Relaxed crystal structures

CsVOF3 (Pbam), relaxed in r2SCAN+U:
{"group": "Pbam", "cell": {"a": 9.122, "b": 11.573, "c": 3.909}, "sites": [["Cs", "4g", 0.0071, 0.1979, 0], ["V", "4h", 0.1775, 0.5318, 0.5], ["O", "4h", 0.1651, 0.9704, 0.5], ["F", "4g", 0.1515, 0.5455, 0], ["F", "4h", 0.0452, 0.3999, 0.5], ["F", "4h", 0.2243, 0.6901, 0.5]]}

V5F18 (P-31m), relaxed in r2SCAN+U:
{"group": "P-31m", "cell": {"a": 9.582, "c": 4.649}, "sites": [["V", "2c", "1/3", "2/3", 0], ["V", "3g", 0.5, 0, 0.5], ["F", "12l", 0.6558, 0.165, 0.2482], ["F", "6k", 0.6545, 0, 0.6931]]}

V2F9 (R-3), relaxed in r2SCAN+U:
{"group": "R-3", "cell": {"a": 9.87, "c": 13.527}, "sites": [["V", "3a", 0, 0, 0], ["V", "9d", "1/3", "1/6", "1/6"], ["F", "18f", 0.1694, 0.1483, 0.0829], ["F", "18f", 0.3319, 0.3185, 0.2309], ["F", "18f", 0.1948, 0.0319, 0.2475]]}

VF4 (Ima2), relaxed in r2SCAN+U:
{"group": "Ima2", "cell": {"a": 7.309, "b": 13.142, "c": 7.467}, "sites": [["V", "4a", 0, 0, 0], ["V", "4b", 0.25, 0.2522, 0.0432], ["F", "4b", 0.25, 0.9534, 0.0008], ["F", "8c", 0.0789, 0.1395, -0.0025], ["F", "8c", 0.0598, 0.3255, 0.0744], ["F", "4b", 0.25, 0.2138, 0.292], ["F", "4a", 0, 0, 0.2321], ["F", "4a", 0, 0, 0.7688]]}

V5F17 (C2/m), relaxed in r2SCAN+U:
{"group": "C2/m", "cell": {"a": 12.89, "b": 7.213, "c": 10.275, "beta": 124.26}, "sites": [["V", "2a", 0, 0, 0], ["V", "4e", 0.25, 0.25, 0], ["V", "4i", 0.3206, 0, 0.3589], ["F", "4i", 0.1434, 0, 0.2221], ["F", "8j", 0.3292, 0.1726, 0.215], ["F", "4i", 0.2665, 0, 0.9452], ["F", "8j", 0.0853, 0.1854, 0.9581], ["F", "8j", 0.3183, 0.1956, 0.4516], ["F", "2d", 0.5, 0, 0.5]]}

V5F18 (C2/m), relaxed in r2SCAN+U:
{"group": "C2/m", "cell": {"a": 12.853, "b": 7.313, "c": 9.196, "beta": 111.3}, "sites": [["V", "4e", 0.25, 0.25, 0], ["V", "2a", 0, 0, 0], ["V", "4i", 0.3961, 0, 0.3545], ["F", "4i", 0.2725, 0, 0.948], ["F", "8j", 0.0998, 0.187, 0.9818], ["F", "8j", 0.305, 0.1864, 0.2207], ["F", "4i", 0.0681, 0, 0.2009], ["F", "4i", 0.3117, 0, 0.4637], ["F", "4i", 0.4791, 0, 0.2413], ["F", "4h", 0.5, 0.1676, 0.5]]}
